Relaxed structures from a DFT study of TiCp2Cl2 adsorbed on bare Cu(111)

They can include metastable forms and reference structures, such as a clean host or a free molecule. Learned potentials proposed many of the starting structures, and made any amorphous part.

A slab (C10Cl2Cu64H10Ti), relaxed in r2SCAN+rVV10 with the first 32 atoms held:
87
Lattice="10.07 0 0 -5.035 8.7209 0 0 0 27" pbc="T T F"
Cu 0 1.454 5
Cu 2.518 1.454 5
Cu 5.035 1.454 5
Cu 7.553 1.454 5
Cu -1.259 3.634 5
Cu 1.259 3.634 5
Cu 3.776 3.634 5
Cu 6.294 3.634 5
Cu -2.518 5.814 5
Cu 0 5.814 5
Cu 2.518 5.814 5
Cu 5.035 5.814 5
Cu -3.776 7.994 5
Cu -1.259 7.994 5
Cu 1.259 7.994 5
Cu 3.776 7.994 5
Cu 1.259 0.727 7.056
Cu 3.776 0.727 7.056
Cu 6.294 0.727 7.056
Cu 8.811 0.727 7.056
Cu 0 2.907 7.056
Cu 2.518 2.907 7.056
Cu 5.035 2.907 7.056
Cu 7.553 2.907 7.056
Cu -1.259 5.087 7.056
Cu 1.259 5.087 7.056
Cu 3.776 5.087 7.056
Cu 6.294 5.087 7.056
Cu -2.518 7.267 7.056
Cu 0 7.267 7.056
Cu 2.518 7.267 7.056
Cu 5.035 7.267 7.056
Cu 2.487 0.019 9.104
Cu 5 0.016 9.108
Cu 7.507 0.019 9.111
Cu 10.037 0.023 9.087
Cu 1.223 2.208 9.102
Cu 3.738 2.2 9.086
Cu 6.263 2.202 9.094
Cu 8.779 2.198 9.088
Cu -0.031 4.377 9.092
Cu 2.479 4.387 9.107
Cu 5.003 4.386 9.094
Cu 7.518 4.382 9.089
Cu -1.296 6.569 9.092
Cu 1.23 6.566 9.121
Cu 3.732 6.556 9.112
Cu 6.257 6.567 9.088
Cu -0.046 1.48 11.133
Cu 2.471 1.483 11.118
Cu 4.992 1.512 11.101
Cu 7.519 1.498 11.121
Cu 1.2 3.643 11.144
Cu 3.757 3.648 11.104
Cu -1.316 3.654 11.119
Cu 6.256 3.666 11.134
Cu -2.577 5.834 11.117
Cu -0.081 5.821 11.08
Cu 5.009 5.846 11.123
Cu -3.826 8.023 11.135
Cu -1.329 8.017 11.148
Cu 3.752 8.035 11.116
Cu 2.5 5.846 11.167
Cu 1.23 8.044 11.161
Cl 0.174 7.995 13.347
Cl 1.946 5.018 13.369
H 3.339 7.958 13.896
H -0.624 4.002 14
H -1.973 6.287 14.04
C -0.674 4.685 14.836
C -1.386 5.893 14.857
C 2.977 7.708 14.886
Ti 0.963 6.458 15.06
H 3.935 5.741 15.274
H 6.679 0.702 15.371
C 3.289 6.535 15.612
C 2.077 8.479 15.662
C 0.016 4.554 16.068
C -1.146 6.53 16.101
H 0.661 3.734 16.349
H -1.546 7.483 16.413
C 2.553 6.556 16.811
C 1.804 7.766 16.844
C -0.309 5.679 16.862
H 2.555 5.788 17.568
H 1.136 8.081 17.631
H 0.035 5.864 17.867

A slab (C10Cl2Cu64H10Ti), relaxed in r2SCAN+rVV10 with the first 32 atoms held:
87
Lattice="10.07 0 0 -5.035 8.7209 0 0 0 27" pbc="T T F"
Cu 0 1.454 5
Cu 2.518 1.454 5
Cu 5.035 1.454 5
Cu 7.553 1.454 5
Cu -1.259 3.634 5
Cu 1.259 3.634 5
Cu 3.776 3.634 5
Cu 6.294 3.634 5
Cu -2.518 5.814 5
Cu 0 5.814 5
Cu 2.518 5.814 5
Cu 5.035 5.814 5
Cu -3.776 7.994 5
Cu -1.259 7.994 5
Cu 1.259 7.994 5
Cu 3.776 7.994 5
Cu 1.259 0.727 7.056
Cu 3.776 0.727 7.056
Cu 6.294 0.727 7.056
Cu 8.811 0.727 7.056
Cu 0 2.907 7.056
Cu 2.518 2.907 7.056
Cu 5.035 2.907 7.056
Cu 7.553 2.907 7.056
Cu -1.259 5.087 7.056
Cu 1.259 5.087 7.056
Cu 3.776 5.087 7.056
Cu 6.294 5.087 7.056
Cu -2.518 7.267 7.056
Cu 0 7.267 7.056
Cu 2.518 7.267 7.056
Cu 5.035 7.267 7.056
Cu 2.484 0.016 9.088
Cu 4.998 0.029 9.106
Cu 7.514 0.017 9.085
Cu 10.039 0.02 9.094
Cu 1.224 2.201 9.088
Cu 3.747 2.196 9.096
Cu 6.256 2.202 9.106
Cu 8.779 2.204 9.094
Cu -0.037 4.387 9.086
Cu 2.479 4.387 9.089
Cu 5.007 4.383 9.121
Cu 7.51 4.376 9.109
Cu -1.292 6.563 9.088
Cu 1.226 6.559 9.1
Cu 3.743 6.553 9.11
Cu 6.247 6.557 9.114
Cu -0.037 1.481 11.134
Cu 2.457 1.471 11.115
Cu 7.54 1.46 11.101
Cu 3.692 3.645 11.081
Cu -1.282 3.663 11.121
Cu 1.197 3.652 11.116
Cu -2.542 5.85 11.118
Cu -0.051 5.841 11.135
Cu 2.444 5.838 11.14
Cu -3.812 8.033 11.125
Cu -1.308 8.017 11.131
Cu 1.213 8.018 11.117
Cu 3.734 8.042 11.104
Cu 4.974 1.463 11.154
Cu 6.282 3.661 11.155
Cu 5.006 5.854 11.172
Cl 5.78 2.653 13.326
Cl 4.003 5.622 13.37
H 3.096 1.768 13.843
H -2.988 5.71 13.908
H 1.808 4.066 14.193
C 3.107 2.364 14.746
C 2.426 3.576 14.931
C 6.768 5.383 14.891
H 7.81 3.435 15.113
Ti 4.801 4.059 15.053
C 7.149 4.18 15.526
H 5.387 7.007 15.535
C 5.866 6.064 15.748
C 3.854 2.088 15.921
H 4.49 1.23 16.079
C 2.752 4.076 16.215
H 2.396 5 16.645
C 6.456 4.091 16.748
C 3.606 3.132 16.84
C 5.667 5.267 16.889
H 6.516 3.275 17.452
H 5.02 5.502 17.72
H 4.009 3.206 17.836

A slab (C10Cl2Cu64H10Ti), relaxed in r2SCAN+rVV10 with the first 32 atoms held:
87
Lattice="10.07 0 0 -5.035 8.7209 0 0 0 27" pbc="T T F"
Cu 0 1.454 5
Cu 2.518 1.454 5
Cu 5.035 1.454 5
Cu 7.553 1.454 5
Cu -1.259 3.634 5
Cu 1.259 3.634 5
Cu 3.776 3.634 5
Cu 6.294 3.634 5
Cu -2.518 5.814 5
Cu 0 5.814 5
Cu 2.518 5.814 5
Cu 5.035 5.814 5
Cu -3.776 7.994 5
Cu -1.259 7.994 5
Cu 1.259 7.994 5
Cu 3.776 7.994 5
Cu 1.259 0.727 7.056
Cu 3.776 0.727 7.056
Cu 6.294 0.727 7.056
Cu 8.811 0.727 7.056
Cu 0 2.907 7.056
Cu 2.518 2.907 7.056
Cu 5.035 2.907 7.056
Cu 7.553 2.907 7.056
Cu -1.259 5.087 7.056
Cu 1.259 5.087 7.056
Cu 3.776 5.087 7.056
Cu 6.294 5.087 7.056
Cu -2.518 7.267 7.056
Cu 0 7.267 7.056
Cu 2.518 7.267 7.056
Cu 5.035 7.267 7.056
Cu 2.486 0.013 9.102
Cu 4.986 0.017 9.108
Cu 7.516 0.024 9.087
Cu 10.033 0.022 9.089
Cu 1.219 2.197 9.087
Cu 3.743 2.201 9.093
Cu 6.259 2.201 9.09
Cu 8.773 2.201 9.089
Cu -0.035 4.386 9.103
Cu 2.48 4.383 9.101
Cu 5.001 4.38 9.094
Cu 7.515 4.392 9.107
Cu -1.286 6.557 9.135
Cu 1.221 6.558 9.101
Cu 3.741 6.566 9.09
Cu 6.268 6.562 9.102
Cu -0.055 1.484 11.125
Cu 2.472 1.496 11.112
Cu 4.994 1.492 11.128
Cu 7.504 1.482 11.135
Cu -1.316 3.639 11.109
Cu 1.226 3.627 11.114
Cu 3.741 3.655 11.13
Cu 6.243 3.653 11.13
Cu 2.507 5.845 11.118
Cu 4.979 5.833 11.115
Cu -3.862 8.043 11.105
Cu 1.226 8.044 11.101
Cu 3.722 8.028 11.124
Cu -2.578 5.818 11.154
Cu -0.006 5.816 11.157
Cu -1.294 8.047 11.161
Cl -2.312 7.218 13.278
Cl 0.651 5.533 13.457
H 7.646 4.18 13.926
H 1.389 8.302 13.899
H 4.073 0.779 14.216
C 0.783 8.27 14.794
C -2.143 4.524 14.912
C 4.576 0.182 14.962
Ti -0.839 6.508 15.086
H -0.197 3.509 15.245
H 6.269 5.912 15.444
C -0.967 4.171 15.608
C -2.866 5.445 15.712
C 1.076 7.544 15.978
H 1.955 6.941 16.149
C -0.96 8.564 16.241
H 3.131 0.162 16.657
C -0.937 4.897 16.815
C -2.123 5.678 16.884
C 0.01 7.752 16.882
H -0.152 4.862 17.556
H -2.399 6.344 17.687
H -0.062 7.351 17.88

A slab (C10Cl2Cu64H10Ti), relaxed in r2SCAN+rVV10 with the first 32 atoms held:
87
Lattice="10.07 0 0 -5.035 8.7209 0 0 0 27" pbc="T T F"
Cu 0 1.454 5
Cu 2.518 1.454 5
Cu 5.035 1.454 5
Cu 7.553 1.454 5
Cu -1.259 3.634 5
Cu 1.259 3.634 5
Cu 3.776 3.634 5
Cu 6.294 3.634 5
Cu -2.518 5.814 5
Cu 0 5.814 5
Cu 2.518 5.814 5
Cu 5.035 5.814 5
Cu -3.776 7.994 5
Cu -1.259 7.994 5
Cu 1.259 7.994 5
Cu 3.776 7.994 5
Cu 1.259 0.727 7.056
Cu 3.776 0.727 7.056
Cu 6.294 0.727 7.056
Cu 8.811 0.727 7.056
Cu 0 2.907 7.056
Cu 2.518 2.907 7.056
Cu 5.035 2.907 7.056
Cu 7.553 2.907 7.056
Cu -1.259 5.087 7.056
Cu 1.259 5.087 7.056
Cu 3.776 5.087 7.056
Cu 6.294 5.087 7.056
Cu -2.518 7.267 7.056
Cu 0 7.267 7.056
Cu 2.518 7.267 7.056
Cu 5.035 7.267 7.056
Cu 2.489 0.028 9.125
Cu 4.996 0.013 9.104
Cu 7.514 0.021 9.101
Cu 10.033 0.02 9.09
Cu 1.226 2.198 9.098
Cu 3.737 2.199 9.113
Cu 6.259 2.202 9.093
Cu 8.778 2.207 9.083
Cu -0.042 4.382 9.082
Cu 2.488 4.373 9.106
Cu 4.99 4.377 9.112
Cu 7.517 4.386 9.087
Cu -1.3 6.574 9.108
Cu 1.22 6.564 9.096
Cu 3.743 6.562 9.096
Cu 6.257 6.561 9.09
Cu -0.068 1.474 11.116
Cu 2.436 1.48 11.147
Cu 5.031 1.483 11.095
Cu 7.526 1.489 11.115
Cu -1.313 3.662 11.128
Cu 1.175 3.68 11.098
Cu 6.263 3.666 11.121
Cu -2.575 5.832 11.126
Cu -0.049 5.825 11.106
Cu 2.477 5.845 11.119
Cu 4.991 5.844 11.133
Cu -3.843 8.011 11.118
Cu 1.246 8.011 11.133
Cu 3.737 8.019 11.135
Cu 3.749 3.672 11.167
Cu -1.32 8.006 11.174
Cl 2.877 2.646 13.309
Cl -0.29 8.492 13.352
H -3.446 8.398 13.864
H 6.804 1.583 14.041
H 5.367 3.816 14.032
C 6.202 1.944 14.863
C 5.441 3.123 14.858
C -3.117 8.678 14.857
Ti 3.881 1.277 15.054
H 0.884 1.898 15.186
H -1.732 7.024 15.402
C 1.548 1.132 15.554
C -2.208 7.955 15.667
C 5.988 1.282 16.099
C 4.743 3.208 16.089
H 6.427 0.341 16.398
H 4.063 3.995 16.38
C 2.254 1.157 16.771
C -1.99 8.697 16.843
C 5.115 2.087 16.869
H 2.208 1.939 17.513
H -1.334 8.418 17.653
H 4.777 1.875 17.87

A slab (C10Cl2Cu64H10Ti, net moment 0.9 μB), relaxed in r2SCAN+rVV10 with the first 32 atoms held:
87
Lattice="10.07 0 0 -5.035 8.7209 0 0 0 27" pbc="T T F"
Cu 0 1.454 5
Cu 2.518 1.454 5
Cu 5.035 1.454 5
Cu 7.553 1.454 5
Cu -1.259 3.634 5
Cu 1.259 3.634 5
Cu 3.776 3.634 5
Cu 6.294 3.634 5
Cu -2.518 5.814 5
Cu 0 5.814 5
Cu 2.518 5.814 5
Cu 5.035 5.814 5
Cu -3.776 7.994 5
Cu -1.259 7.994 5
Cu 1.259 7.994 5
Cu 3.776 7.994 5
Cu 1.259 0.727 7.056
Cu 3.776 0.727 7.056
Cu 6.294 0.727 7.056
Cu 8.811 0.727 7.056
Cu 0 2.907 7.056
Cu 2.518 2.907 7.056
Cu 5.035 2.907 7.056
Cu 7.553 2.907 7.056
Cu -1.259 5.087 7.056
Cu 1.259 5.087 7.056
Cu 3.776 5.087 7.056
Cu 6.294 5.087 7.056
Cu -2.518 7.267 7.056
Cu 0 7.267 7.056
Cu 2.518 7.267 7.056
Cu 5.035 7.267 7.056
Cu 2.482 0.018 9.091
Cu 5.006 0.007 9.105
Cu 7.505 0.014 9.116
Cu 10.034 0.024 9.083
Cu 1.22 2.215 9.109
Cu 3.739 2.199 9.091
Cu 6.264 2.198 9.094
Cu 8.778 2.198 9.088
Cu -0.026 4.388 9.123
Cu 2.482 4.376 9.105
Cu 4.999 4.381 9.098
Cu 7.52 4.378 9.087
Cu -1.29 6.561 9.093
Cu 1.229 6.555 9.122
Cu 3.735 6.557 9.105
Cu 6.259 6.568 9.081
Cu -0.053 1.473 11.126
Cu 2.469 1.469 11.107
Cu 5 1.487 11.107
Cu 7.516 1.485 11.131
Cu -1.322 3.645 11.117
Cu 3.776 3.632 11.115
Cu 6.261 3.654 11.132
Cu -2.589 5.828 11.099
Cu -0.088 5.832 11.131
Cu 2.524 5.838 11.136
Cu 5.018 5.846 11.113
Cu -3.833 8.022 11.126
Cu -1.348 8.039 11.117
Cu 3.752 8.029 11.121
Cu 1.197 3.637 11.172
Cu 1.245 8.037 11.17
Cl 2.236 4.509 13.203
Cl 0.126 7.207 13.182
H -1.549 4.878 13.765
H 3.57 7.114 13.89
H 0.15 2.918 14.36
C -1.035 4.757 14.709
H 6.805 0.093 14.897
C 3.102 7.037 14.863
C -0.141 3.717 15.026
Ti 1.091 5.804 15.062
C 2.154 7.937 15.396
H 3.974 5.158 15.692
C -1.118 5.63 15.825
C 3.31 6.001 15.811
H -1.724 6.521 15.889
C 0.355 3.941 16.328
C 1.747 7.452 16.653
H 1.071 3.324 16.848
C -0.272 5.112 16.831
C 2.476 6.26 16.916
H 1.01 7.904 17.299
H -0.12 5.54 17.809
H 2.392 5.649 17.801

A slab (C10Cl2Cu64H10Ti, net moment 0.6 μB), relaxed in rev-vdW-DF2 with the first 32 atoms held:
87
Lattice="10.204 0 0 -5.102 8.8369 0 0 0 27.3591" pbc="T T F"
Cu 0 1.473 5.066
Cu 2.551 1.473 5.066
Cu 5.102 1.473 5.066
Cu 7.653 1.473 5.066
Cu -1.276 3.682 5.066
Cu 1.276 3.682 5.066
Cu 3.826 3.682 5.066
Cu 6.378 3.682 5.066
Cu -2.551 5.891 5.066
Cu 0 5.891 5.066
Cu 2.551 5.891 5.066
Cu 5.102 5.891 5.066
Cu -3.826 8.1 5.066
Cu -1.276 8.1 5.066
Cu 1.276 8.1 5.066
Cu 3.826 8.1 5.066
Cu 1.276 0.737 7.15
Cu 3.826 0.737 7.15
Cu 6.378 0.737 7.15
Cu 8.928 0.737 7.15
Cu 0 2.946 7.15
Cu 2.551 2.946 7.15
Cu 5.102 2.946 7.15
Cu 7.653 2.946 7.15
Cu -1.276 5.155 7.15
Cu 1.276 5.155 7.15
Cu 3.826 5.155 7.15
Cu 6.378 5.155 7.15
Cu -2.551 7.364 7.15
Cu 0 7.364 7.15
Cu 2.552 7.364 7.15
Cu 5.102 7.364 7.15
Cu 2.512 0.019 9.203
Cu 5.076 0.007 9.223
Cu 7.609 0.013 9.232
Cu 10.17 0.022 9.205
Cu 1.238 2.241 9.227
Cu 3.792 2.223 9.207
Cu 6.349 2.227 9.214
Cu 8.896 2.225 9.209
Cu -0.025 4.444 9.238
Cu 2.517 4.431 9.222
Cu 5.072 4.438 9.212
Cu 7.622 4.435 9.207
Cu -1.305 6.645 9.211
Cu 1.247 6.641 9.239
Cu 3.789 6.642 9.22
Cu 6.346 6.653 9.201
Cu 3.832 3.677 11.25
Cu -1.361 8.145 11.246
Cu -0.048 1.49 11.279
Cu 2.506 1.489 11.259
Cu 5.069 1.497 11.263
Cu 7.617 1.497 11.282
Cu -1.332 3.693 11.267
Cu 1.219 3.688 11.313
Cu 6.349 3.699 11.283
Cu -2.614 5.906 11.258
Cu -0.081 5.913 11.279
Cu 2.555 5.906 11.274
Cu 5.085 5.918 11.26
Cu -3.878 8.126 11.277
Cu 1.256 8.133 11.315
Cu 3.801 8.128 11.269
Cl 2.28 4.552 13.464
Cl 0.21 7.243 13.464
H -1.173 4.569 13.981
H 3.918 6.922 14.027
H 7.286 0.008 14.709
C -0.743 4.662 14.978
C 3.394 6.995 14.979
H 0.611 2.891 15.086
Ti 1.266 5.914 15.247
C 2.48 8.01 15.339
C 0.199 3.778 15.56
H -1.669 6.551 15.747
C -0.999 5.71 15.907
H 4.09 5.169 16.079
C 3.475 6.066 16.056
C 1.968 7.71 16.626
C 0.556 4.289 16.829
C -0.199 5.479 17.05
C 2.609 6.521 17.081
H 1.233 8.295 17.172
H 1.273 3.845 17.515
H -0.16 6.105 17.938
H 2.452 6.041 18.042

A slab (C10Cl2Cu64H10Ti, net moment 0.4 μB), relaxed in vdW-DF2 with the first 32 atoms held:
87
Lattice="10.6168 0 0 -5.3084 9.1944 0 0 0 28.4661" pbc="T T F"
Cu 0 1.533 5.271
Cu 2.655 1.533 5.271
Cu 5.308 1.533 5.271
Cu 7.963 1.533 5.271
Cu -1.327 3.831 5.271
Cu 1.327 3.831 5.271
Cu 3.981 3.831 5.271
Cu 6.636 3.831 5.271
Cu -2.655 6.13 5.271
Cu 0 6.13 5.271
Cu 2.655 6.13 5.271
Cu 5.308 6.13 5.271
Cu -3.981 8.428 5.271
Cu -1.327 8.428 5.271
Cu 1.327 8.428 5.271
Cu 3.981 8.428 5.271
Cu 1.327 0.766 7.439
Cu 3.981 0.766 7.439
Cu 6.636 0.766 7.439
Cu 9.289 0.766 7.439
Cu 0 3.065 7.439
Cu 2.655 3.065 7.439
Cu 5.308 3.065 7.439
Cu 7.963 3.065 7.439
Cu -1.327 5.363 7.439
Cu 1.327 5.363 7.439
Cu 3.981 5.363 7.439
Cu 6.636 5.363 7.439
Cu -2.655 7.662 7.439
Cu 0 7.662 7.439
Cu 2.655 7.662 7.439
Cu 5.308 7.662 7.439
Cu 2.626 0.009 9.567
Cu 5.288 0.012 9.58
Cu 7.943 0.012 9.58
Cu 10.595 0.011 9.577
Cu 1.302 2.327 9.603
Cu 3.959 2.313 9.581
Cu 6.614 2.313 9.584
Cu 9.269 2.31 9.574
Cu -0.007 4.62 9.639
Cu 2.621 4.602 9.605
Cu 5.288 4.614 9.578
Cu 7.942 4.612 9.574
Cu -1.338 6.899 9.602
Cu 1.29 6.903 9.607
Cu 3.961 6.91 9.576
Cu 6.612 6.911 9.576
Cu -0.042 1.523 11.715
Cu 2.645 1.517 11.704
Cu 5.294 1.549 11.739
Cu 7.939 1.546 11.748
Cu -1.38 3.824 11.701
Cu 3.996 3.845 11.714
Cu 6.614 3.843 11.746
Cu -2.709 6.137 11.712
Cu 5.287 6.146 11.745
Cu 2.661 6.162 11.703
Cu -4.01 8.439 11.735
Cu 3.961 8.442 11.746
Cu -1.363 8.469 11.705
Cu 1.319 8.47 11.72
Cu 1.314 3.827 11.809
Cu -0.032 6.159 11.815
Cl 1.732 3.569 14.334
Cl -0.229 6.525 14.358
H -2.225 4.304 14.733
H -0.687 2.156 15.144
H 3.197 6.353 15.124
C -1.718 4.057 15.653
C -0.907 2.921 15.87
Ti 0.588 4.924 16.043
C 2.716 6.162 16.071
H 1.399 7.941 16.326
H 3.545 4.174 16.661
C 1.762 7.001 16.706
C -1.712 4.845 16.843
C 2.896 5.004 16.883
H -2.234 5.778 16.986
C -0.373 3.001 17.188
H 0.289 2.284 17.648
C -0.903 4.176 17.8
C 1.32 6.352 17.886
C 2.033 5.115 18
H 0.589 6.732 18.581
H 1.932 4.396 18.796
H -0.719 4.501 18.81

The free adsorbate (C10Cl2H10Ti), relaxed in rev-vdW-DF2:
23
C10Cl2H10Ti
Ti -0.05 0.606 0.023
C -1.313 -1.365 -0.459
C -1.922 -0.311 -1.17
C -2.458 0.607 -0.224
C -2.186 0.111 1.066
C -1.448 -1.09 0.933
H -0.818 -2.227 -0.895
H -1.943 -0.194 -2.25
H -2.938 1.552 -0.458
H -2.435 0.601 2.001
H -1.077 -1.703 1.75
C 1.959 -0.07 1.155
C 2.327 0.987 0.277
C 2.129 0.544 -1.046
C 1.599 -0.769 -0.999
C 1.523 -1.157 0.37
H 1.97 -0.026 2.24
H 2.647 1.979 0.578
H 2.285 1.132 -1.944
H 1.326 -1.376 -1.857
H 1.18 -2.117 0.745
Cl -0.249 2.204 -1.658
Cl -0.107 2.084 1.821

The free adsorbate (C10Cl2H10Ti), relaxed in vdW-DF2:
23
C10Cl2H10Ti
Ti -0.054 0.642 0.02
C -1.368 -1.37 -0.469
C -1.996 -0.315 -1.174
C -2.535 0.595 -0.217
C -2.249 0.094 1.074
C -1.499 -1.105 0.929
H -0.878 -2.222 -0.91
H -2.032 -0.199 -2.244
H -3.031 1.525 -0.441
H -2.497 0.571 2.005
H -1.129 -1.72 1.733
C 2.021 -0.066 1.163
C 2.403 0.987 0.279
C 2.202 0.54 -1.047
C 1.66 -0.772 -0.996
C 1.576 -1.156 0.378
H 2.038 -0.023 2.239
H 2.739 1.967 0.575
H 2.368 1.118 -1.939
H 1.395 -1.38 -1.846
H 1.233 -2.106 0.751
Cl -0.249 2.247 -1.704
Cl -0.117 2.149 1.839
